Relaxed structures from a DFT study of Mg on Al's site at the threading edge (a-type) dislocation in AlN (P63mc)

They can include metastable forms and reference structures, such as a clean host or a free molecule. Learned potentials proposed many of the starting structures, and made any amorphous part.

The defect in the dipole's cell (Al339MgN340, charge -1), relaxed in r2SCAN:
680
Lattice="26.4386 0 -0.0002 1.6211 26.9622 -0.0001 0 0 9.9566" pbc="T T T"
Al 20.987 19.008 0
N 8.987 9.063 1.824
N 22.21 16.212 1.837
N 20.947 19.12 1.84
N 23.523 19.075 1.837
N 18.908 0.209 1.899
N 22.183 0.178 1.901
N 25.474 0.258 1.898
N 2.359 0.418 1.897
N 15.596 0.363 1.903
N 5.683 0.588 1.899
N 12.275 0.559 1.902
N 8.979 0.659 1.902
N 20.561 2.833 1.897
N 23.802 2.842 1.896
N 0.632 2.935 1.897
N 17.312 2.912 1.899
N 3.947 3.099 1.899
N 14.015 3.078 1.902
N 7.309 3.303 1.903
N 10.661 3.295 1.904
N 19.001 5.526 1.895
N 22.184 5.485 1.893
N 25.375 5.526 1.894
N 2.16 5.646 1.899
N 15.794 5.646 1.901
N 5.453 5.861 1.907
N 12.514 5.86 1.909
N 8.98 6.25 1.935
N 20.659 8.19 1.885
N 23.725 8.184 1.884
N 17.615 8.292 1.887
N 26.78 8.276 1.884
N 3.339 8.464 1.882
N 14.629 8.477 1.884
N 6.214 8.75 1.859
N 11.759 8.754 1.861
N 22.197 10.879 1.875
N 25.184 10.935 1.875
N 19.215 10.96 1.878
N 1.69 11.124 1.878
N 16.279 11.155 1.882
N 4.594 11.373 1.874
N 13.376 11.387 1.876
N 7.489 11.623 1.86
N 10.483 11.626 1.861
N 20.726 13.608 1.865
N 23.678 13.583 1.861
N 17.819 13.833 1.878
N 26.594 13.783 1.871
N 3.063 14.027 1.876
N 14.907 14.054 1.88
N 5.99 14.239 1.873
N 11.98 14.25 1.874
N 8.985 14.315 1.872
N 25.076 16.419 1.854
N 19.35 16.491 1.871
N 1.527 16.687 1.873
N 16.443 16.727 1.881
N 4.471 16.882 1.876
N 13.496 16.903 1.88
N 7.472 16.986 1.878
N 10.495 16.992 1.879
N 26.331 19.334 1.863
N 18.087 19.381 1.886
N 2.854 19.513 1.876
N 15.102 19.548 1.882
N 5.899 19.63 1.881
N 12.055 19.65 1.884
N 8.978 19.678 1.884
N 23.968 21.823 1.901
N 27.336 22.04 1.892
N 16.997 22.105 1.903
N 4.158 22.206 1.89
N 7.37 22.306 1.89
N 10.561 22.325 1.892
N 13.755 22.259 1.895
N 22.164 24.468 1.909
N 25.495 24.535 1.899
N 18.816 24.6 1.907
N 2.396 24.713 1.895
N 15.484 24.811 1.899
N 5.698 24.873 1.895
N 12.211 24.942 1.897
N 8.963 24.962 1.896
N 20.422 21.826 2.065
Al 22.223 17.95 2.447
Al 24.993 18.207 2.447
Al 22.211 20.665 2.404
Al 18.624 21.139 2.447
Al 25.733 21.065 2.442
Al 18.923 2.012 2.475
Al 22.18 1.978 2.476
Al 25.449 2.054 2.476
Al 2.317 2.21 2.477
Al 15.636 2.162 2.477
Al 5.655 2.391 2.477
Al 12.31 2.364 2.478
Al 8.984 2.473 2.478
Al 20.583 4.627 2.479
Al 23.786 4.636 2.479
Al 0.571 4.726 2.48
Al 17.374 4.707 2.48
Al 3.844 4.886 2.482
Al 14.118 4.87 2.483
Al 7.206 5.094 2.501
Al 10.77 5.086 2.503
Al 19.104 7.321 2.483
Al 22.189 7.279 2.481
Al 25.282 7.319 2.482
Al 1.911 7.437 2.484
Al 16.051 7.439 2.486
Al 4.907 7.626 2.486
Al 13.066 7.628 2.488
Al 7.733 7.931 2.493
Al 10.243 7.933 2.495
Al 20.684 9.981 2.48
Al 23.705 9.973 2.479
Al 17.69 10.088 2.482
Al 26.711 10.07 2.48
Al 3.225 10.262 2.479
Al 14.748 10.279 2.481
Al 6.125 10.526 2.476
Al 11.85 10.532 2.477
Al 8.987 10.762 2.475
Al 19.217 12.746 2.478
Al 22.196 12.658 2.474
Al 25.185 12.718 2.474
Al 1.678 12.921 2.475
Al 16.298 12.957 2.479
Al 4.588 13.163 2.477
Al 13.387 13.179 2.479
Al 7.505 13.375 2.48
Al 10.469 13.379 2.48
Al 23.691 15.347 2.466
Al 20.714 15.377 2.472
Al 17.83 15.633 2.478
Al 26.592 15.574 2.469
Al 3.054 15.823 2.475
Al 14.92 15.853 2.479
Al 5.996 16.015 2.479
Al 11.975 16.027 2.48
Al 8.985 16.087 2.48
Al 19.449 18.291 2.473
Al 1.423 18.484 2.47
Al 16.548 18.531 2.477
Al 4.406 18.669 2.475
Al 13.555 18.693 2.478
Al 7.449 18.768 2.477
Al 10.511 18.775 2.478
Al 2.579 21.285 2.463
Al 15.333 21.33 2.465
Al 5.79 21.413 2.471
Al 12.141 21.436 2.474
Al 8.971 21.464 2.474
Al 20.472 23.642 2.476
Al 23.837 23.617 2.459
Al 27.204 23.821 2.465
Al 17.108 23.892 2.465
Al 4.081 23.991 2.47
Al 13.822 24.049 2.473
Al 7.348 24.095 2.473
Al 10.583 24.116 2.474
Al 22.159 26.282 2.472
Al 25.459 26.337 2.472
Al 18.85 26.407 2.467
Al 2.347 26.502 2.473
Al 15.525 26.608 2.474
Al 5.672 26.667 2.473
Al 12.232 26.742 2.475
Al 8.964 26.761 2.474
N 7.701 7.842 4.346
N 10.274 7.842 4.347
N 8.988 10.732 4.333
N 20.695 15.341 4.347
N 23.703 15.312 4.34
N 22.202 17.873 4.306
N 25.016 18.156 4.323
N 18.922 2.041 4.388
N 22.181 2.002 4.387
N 25.452 2.08 4.386
N 2.321 2.24 4.387
N 15.629 2.199 4.389
N 5.66 2.42 4.392
N 12.301 2.395 4.394
N 8.983 2.498 4.393
N 20.585 4.643 4.383
N 0.569 4.744 4.383
N 17.376 4.725 4.385
N 23.786 4.652 4.382
N 3.84 4.908 4.388
N 14.12 4.893 4.39
N 7.221 5.127 4.396
N 10.749 5.121 4.397
N 19.109 7.319 4.375
N 22.19 7.28 4.374
N 25.278 7.319 4.373
N 1.897 7.429 4.371
N 16.065 7.429 4.374
N 4.877 7.601 4.365
N 13.097 7.603 4.368
N 20.681 9.97 4.368
N 23.708 9.963 4.367
N 17.683 10.071 4.37
N 26.718 10.054 4.367
N 3.232 10.241 4.367
N 14.744 10.258 4.371
N 6.129 10.497 4.357
N 11.846 10.502 4.359
N 22.195 12.64 4.358
N 19.201 12.722 4.363
N 25.199 12.695 4.358
N 1.696 12.896 4.364
N 16.285 12.935 4.37
N 4.604 13.14 4.364
N 13.373 13.155 4.367
N 7.513 13.354 4.356
N 10.462 13.358 4.357
N 26.61 15.545 4.355
N 17.823 15.615 4.367
N 3.069 15.801 4.365
N 14.909 15.83 4.37
N 6.005 16 4.365
N 11.966 16.011 4.367
N 8.985 16.074 4.365
N 19.459 18.284 4.361
N 1.428 18.463 4.362
N 16.544 18.51 4.371
N 4.408 18.66 4.37
N 13.55 18.681 4.374
N 7.449 18.764 4.372
N 10.508 18.77 4.373
N 22.429 20.605 4.406
N 25.747 21.069 4.384
N 18.52 21.153 4.391
N 2.578 21.295 4.381
N 15.31 21.335 4.38
N 5.789 21.423 4.38
N 12.135 21.442 4.381
N 8.968 21.472 4.38
N 23.833 23.638 4.391
N 20.422 23.753 4.411
N 27.207 23.85 4.383
N 17.085 23.933 4.386
N 4.084 24.017 4.383
N 7.349 24.116 4.383
N 10.58 24.135 4.384
N 13.813 24.071 4.386
N 22.156 26.313 4.392
N 25.461 26.363 4.388
N 2.352 26.535 4.385
N 18.833 26.469 4.383
N 15.513 26.645 4.389
N 5.676 26.697 4.387
N 8.965 26.786 4.388
N 12.226 26.768 4.389
Al 5.44 5.868 4.942
Al 12.529 5.866 4.943
Al 8.984 6.304 4.864
Al 8.987 9.004 4.945
Al 23.5 18.994 4.924
Al 23.946 21.81 4.946
Al 18.902 0.232 4.965
Al 22.176 0.193 4.962
Al 25.47 0.28 4.962
Al 2.358 0.446 4.963
Al 15.591 0.398 4.964
Al 5.685 0.612 4.962
Al 12.274 0.582 4.963
Al 8.98 0.677 4.962
Al 20.561 2.848 4.964
Al 17.313 2.93 4.964
Al 23.8 2.858 4.964
Al 0.629 2.956 4.963
Al 3.945 3.123 4.961
Al 14.015 3.102 4.962
Al 7.309 3.328 4.955
Al 10.662 3.319 4.956
Al 19.006 5.533 4.964
Al 22.184 5.494 4.964
Al 25.37 5.536 4.963
Al 2.149 5.656 4.959
Al 15.806 5.653 4.96
Al 20.659 8.188 4.967
Al 23.724 8.183 4.966
Al 17.619 8.284 4.968
Al 26.777 8.271 4.967
Al 3.333 8.449 4.967
Al 14.637 8.461 4.968
Al 6.218 8.715 4.958
Al 11.756 8.718 4.96
Al 19.208 10.948 4.969
Al 22.196 10.871 4.967
Al 25.19 10.924 4.967
Al 1.7 11.107 4.966
Al 16.271 11.138 4.968
Al 4.606 11.351 4.965
Al 13.366 11.365 4.967
Al 7.501 11.594 4.964
Al 10.473 11.598 4.965
Al 20.717 13.593 4.966
Al 23.685 13.567 4.964
Al 17.81 13.82 4.966
Al 26.606 13.764 4.962
Al 3.077 14.007 4.964
Al 14.896 14.035 4.968
Al 6.003 14.221 4.967
Al 11.969 14.231 4.968
Al 8.986 14.3 4.966
Al 22.208 16.185 4.952
Al 25.078 16.397 4.953
Al 19.358 16.487 4.963
Al 1.531 16.668 4.962
Al 16.441 16.714 4.969
Al 4.476 16.869 4.967
Al 13.492 16.889 4.971
Al 7.474 16.977 4.969
Al 10.494 16.983 4.969
Al 21.016 19.094 4.99
Al 26.295 19.306 4.96
Al 18.106 19.373 4.975
Al 2.838 19.505 4.967
Al 15.113 19.541 4.973
Al 5.893 19.63 4.969
Al 12.06 19.648 4.97
Al 8.978 19.679 4.969
Al 16.953 22.134 4.97
Al 27.323 22.055 4.957
Al 4.151 22.222 4.964
Al 7.369 22.319 4.966
Al 10.562 22.336 4.966
Al 13.753 22.271 4.966
Al 22.147 24.484 4.971
Al 25.482 24.548 4.961
Al 2.39 24.737 4.962
Al 18.778 24.675 4.974
Al 15.48 24.838 4.967
Al 5.698 24.896 4.964
Al 8.965 24.98 4.964
Al 12.212 24.959 4.965
Al 20.084 22.029 5.056
N 6.214 8.75 6.837
N 11.759 8.755 6.839
N 8.987 9.063 6.802
N 7.489 11.622 6.839
N 10.483 11.626 6.84
N 20.726 13.608 6.843
N 23.679 13.58 6.839
N 26.595 13.779 6.849
N 22.211 16.2 6.809
N 25.08 16.41 6.833
N 19.36 16.509 6.849
N 23.552 19.023 6.793
N 26.338 19.329 6.842
N 18.077 19.385 6.847
N 18.903 0.211 6.881
N 22.18 0.175 6.875
N 25.472 0.255 6.876
N 2.358 0.418 6.875
N 15.587 0.379 6.878
N 5.683 0.589 6.878
N 12.271 0.563 6.88
N 8.978 0.66 6.88
N 20.561 2.833 6.875
N 23.801 2.841 6.874
N 0.631 2.934 6.875
N 17.312 2.914 6.878
N 3.946 3.098 6.877
N 14.012 3.083 6.879
N 7.308 3.303 6.881
N 10.66 3.296 6.882
N 19.001 5.526 6.873
N 22.184 5.485 6.871
N 25.375 5.525 6.872
N 2.16 5.646 6.877
N 15.794 5.647 6.879
N 5.453 5.861 6.885
N 12.513 5.862 6.888
N 8.98 6.25 6.913
N 20.659 8.19 6.863
N 23.725 8.184 6.862
N 17.615 8.293 6.865
N 26.78 8.276 6.862
N 3.34 8.463 6.86
N 14.629 8.478 6.862
N 22.197 10.879 6.853
N 25.184 10.934 6.853
N 19.215 10.96 6.856
N 1.691 11.123 6.856
N 16.28 11.157 6.86
N 4.594 11.373 6.852
N 13.377 11.388 6.854
N 17.822 13.838 6.856
N 3.063 14.027 6.854
N 14.908 14.055 6.857
N 5.991 14.239 6.851
N 11.98 14.25 6.853
N 8.986 14.315 6.85
N 1.529 16.685 6.851
N 16.443 16.729 6.857
N 4.472 16.882 6.855
N 13.495 16.903 6.858
N 7.472 16.986 6.856
N 10.495 16.992 6.857
N 20.983 19.175 6.853
N 2.858 19.514 6.854
N 15.097 19.549 6.863
N 5.9 19.631 6.86
N 12.053 19.65 6.863
N 8.977 19.678 6.862
N 23.982 21.798 6.868
N 20.154 21.955 6.885
N 27.344 22.041 6.865
N 16.935 22.123 6.868
N 4.16 22.207 6.867
N 7.37 22.306 6.868
N 10.557 22.326 6.869
N 13.74 22.262 6.87
N 22.157 24.46 6.877
N 25.49 24.525 6.877
N 2.395 24.712 6.872
N 18.768 24.652 6.877
N 15.471 24.822 6.877
N 5.698 24.874 6.873
N 12.207 24.944 6.875
N 8.962 24.962 6.874
Al 23.693 15.341 7.445
Al 20.712 15.376 7.449
Al 26.596 15.568 7.448
Al 22.219 17.926 7.417
Al 25.018 18.187 7.437
Al 19.46 18.322 7.442
Al 1.432 18.482 7.449
Al 22.498 20.537 7.384
Al 25.769 21.063 7.425
Al 2.585 21.286 7.441
Al 5.791 21.413 7.449
Al 23.83 23.607 7.44
Al 27.206 23.821 7.444
Al 4.081 23.992 7.448
Al 25.456 26.332 7.449
Al 18.924 2.014 7.456
Al 22.18 1.976 7.454
Al 25.448 2.053 7.454
Al 2.317 2.21 7.455
Al 15.632 2.171 7.458
Al 5.655 2.391 7.455
Al 12.308 2.367 7.457
Al 8.983 2.474 7.456
Al 20.583 4.628 7.457
Al 23.785 4.635 7.457
Al 0.571 4.726 7.458
Al 17.374 4.708 7.459
Al 3.844 4.886 7.46
Al 14.117 4.873 7.462
Al 7.205 5.094 7.48
Al 10.769 5.088 7.482
Al 19.104 7.321 7.461
Al 22.189 7.279 7.459
Al 25.282 7.319 7.46
Al 1.911 7.436 7.463
Al 16.051 7.44 7.464
Al 4.908 7.626 7.465
Al 13.066 7.629 7.466
Al 7.733 7.931 7.471
Al 10.243 7.933 7.473
Al 20.684 9.981 7.458
Al 23.705 9.973 7.457
Al 17.69 10.089 7.46
Al 26.711 10.069 7.458
Al 3.225 10.261 7.458
Al 14.749 10.28 7.459
Al 6.125 10.526 7.455
Al 11.85 10.533 7.456
Al 8.988 10.762 7.454
Al 19.217 12.746 7.456
Al 22.196 12.657 7.452
Al 25.186 12.715 7.453
Al 1.679 12.919 7.454
Al 16.3 12.96 7.456
Al 4.589 13.162 7.455
Al 13.387 13.179 7.457
Al 7.505 13.374 7.458
Al 10.469 13.379 7.459
Al 17.835 15.642 7.452
Al 3.056 15.822 7.453
Al 14.921 15.852 7.457
Al 5.997 16.015 7.457
Al 11.975 16.027 7.459
Al 8.985 16.086 7.458
Al 16.545 18.529 7.458
Al 4.408 18.669 7.453
Al 13.552 18.691 7.457
Al 7.45 18.768 7.455
Al 10.51 18.775 7.456
Al 18.508 21.15 7.464
Al 15.305 21.333 7.456
Al 12.134 21.436 7.453
Al 8.969 21.464 7.452
Al 20.415 23.707 7.465
Al 17.087 23.905 7.455
Al 7.348 24.095 7.451
Al 10.581 24.117 7.453
Al 13.815 24.051 7.453
Al 22.158 26.279 7.454
Al 18.832 26.432 7.463
Al 2.347 26.502 7.451
Al 15.52 26.615 7.454
Al 5.671 26.667 7.452
Al 12.23 26.744 7.453
Al 8.964 26.762 7.453
N 1.898 7.429 9.35
N 4.877 7.602 9.344
N 13.097 7.602 9.346
N 7.701 7.842 9.324
N 10.274 7.841 9.325
N 20.681 9.969 9.346
N 23.708 9.963 9.345
N 17.683 10.07 9.348
N 26.718 10.054 9.345
N 3.231 10.241 9.346
N 14.743 10.256 9.348
N 6.129 10.497 9.336
N 11.846 10.502 9.337
N 8.987 10.732 9.311
N 22.195 12.638 9.336
N 19.201 12.72 9.341
N 25.2 12.694 9.337
N 1.695 12.897 9.343
N 16.282 12.931 9.347
N 4.604 13.14 9.343
N 13.371 13.153 9.345
N 7.513 13.354 9.334
N 10.461 13.357 9.335
N 20.696 15.338 9.326
N 23.705 15.309 9.319
N 26.608 15.547 9.334
N 17.815 15.603 9.341
N 3.068 15.801 9.343
N 14.904 15.825 9.348
N 6.005 16 9.343
N 11.965 16.01 9.345
N 8.985 16.074 9.343
N 22.219 17.862 9.274
N 25.01 18.164 9.31
N 19.433 18.252 9.325
N 1.428 18.463 9.34
N 4.407 18.66 9.348
N 20.457 23.851 9.345
N 18.922 2.043 9.367
N 22.187 2.01 9.365
N 25.454 2.082 9.364
N 2.321 2.241 9.365
N 15.627 2.199 9.37
N 5.66 2.42 9.37
N 12.301 2.394 9.373
N 8.983 2.498 9.372
N 20.585 4.644 9.361
N 0.569 4.745 9.361
N 17.376 4.725 9.364
N 23.787 4.654 9.36
N 3.84 4.908 9.366
N 14.119 4.892 9.369
N 7.221 5.127 9.374
N 10.749 5.121 9.376
N 19.109 7.318 9.353
N 22.19 7.281 9.352
N 25.279 7.32 9.351
N 16.065 7.429 9.352
N 16.53 18.493 9.352
N 13.545 18.68 9.353
N 7.449 18.764 9.35
N 10.507 18.77 9.352
N 22.484 20.611 9.35
N 18.446 21.095 9.354
N 25.761 21.074 9.362
N 2.58 21.295 9.36
N 15.298 21.337 9.369
N 5.789 21.424 9.358
N 12.132 21.443 9.361
N 8.968 21.473 9.359
N 23.839 23.644 9.365
N 17.092 23.926 9.371
N 27.211 23.851 9.361
N 4.085 24.017 9.361
N 7.349 24.116 9.362
N 10.58 24.135 9.363
N 13.813 24.072 9.365
N 22.176 26.339 9.37
N 25.465 26.367 9.365
N 2.354 26.536 9.364
N 18.826 26.471 9.377
N 15.513 26.642 9.37
N 5.677 26.697 9.365
N 8.965 26.786 9.366
N 12.226 26.768 9.367
Al 8.984 6.304 9.842
Al 18.904 0.229 9.938
Al 22.184 0.203 9.942
Al 25.473 0.282 9.94
Al 2.359 0.446 9.941
Al 15.592 0.393 9.945
Al 5.685 0.612 9.941
Al 12.275 0.579 9.942
Al 8.981 0.677 9.94
Al 20.562 2.848 9.942
Al 17.312 2.929 9.942
Al 23.802 2.862 9.942
Al 0.63 2.957 9.941
Al 3.945 3.124 9.939
Al 14.015 3.101 9.941
Al 7.309 3.328 9.934
Al 10.662 3.318 9.934
Al 19.006 5.533 9.942
Al 22.184 5.494 9.942
Al 25.37 5.537 9.941
Al 2.149 5.657 9.937
Al 15.806 5.652 9.938
Al 5.44 5.869 9.92
Al 12.529 5.866 9.922
Al 20.659 8.188 9.945
Al 23.724 8.183 9.945
Al 17.618 8.283 9.946
Al 26.777 8.271 9.945
Al 3.333 8.449 9.945
Al 14.637 8.46 9.947
Al 6.218 8.715 9.936
Al 11.756 8.718 9.938
Al 8.987 9.003 9.923
Al 19.208 10.946 9.947
Al 22.196 10.87 9.946
Al 25.19 10.924 9.945
Al 1.7 11.107 9.944
Al 16.27 11.136 9.946
Al 4.606 11.351 9.943
Al 13.366 11.364 9.945
Al 7.501 11.594 9.942
Al 10.473 11.598 9.943
Al 20.717 13.589 9.945
Al 23.685 13.566 9.943
Al 17.807 13.813 9.944
Al 26.606 13.765 9.941
Al 3.076 14.008 9.943
Al 14.894 14.032 9.946
Al 6.003 14.221 9.945
Al 11.968 14.231 9.947
Al 8.986 14.3 9.945
Al 22.21 16.18 9.937
Al 25.076 16.4 9.934
Al 19.346 16.467 9.94
Al 1.53 16.669 9.941
Al 16.436 16.706 9.948
Al 4.476 16.869 9.946
Al 13.491 16.888 9.949
Al 7.474 16.977 9.947
Al 10.493 16.983 9.948
Al 23.493 19.004 9.94
Al 26.296 19.31 9.941
Al 2.838 19.505 9.947
Al 15.111 19.54 9.949
Al 5.893 19.63 9.947
Al 12.058 19.648 9.949
Al 8.977 19.679 9.948
Mg 20.356 21.889 9.913
Al 16.982 22.113 9.948
Al 27.327 22.057 9.942
Al 4.152 22.222 9.943
Al 7.369 22.319 9.944
Al 10.561 22.336 9.946
Al 13.752 22.271 9.948
Al 22.139 24.507 9.936
Al 18.824 24.642 9.94
Al 25.483 24.552 9.938
Al 2.392 24.739 9.941
Al 15.489 24.83 9.943
Al 5.698 24.896 9.942
Al 8.965 24.98 9.943
Al 12.214 24.959 9.943
Al 18.092 19.366 9.953
Al 23.964 21.821 9.954
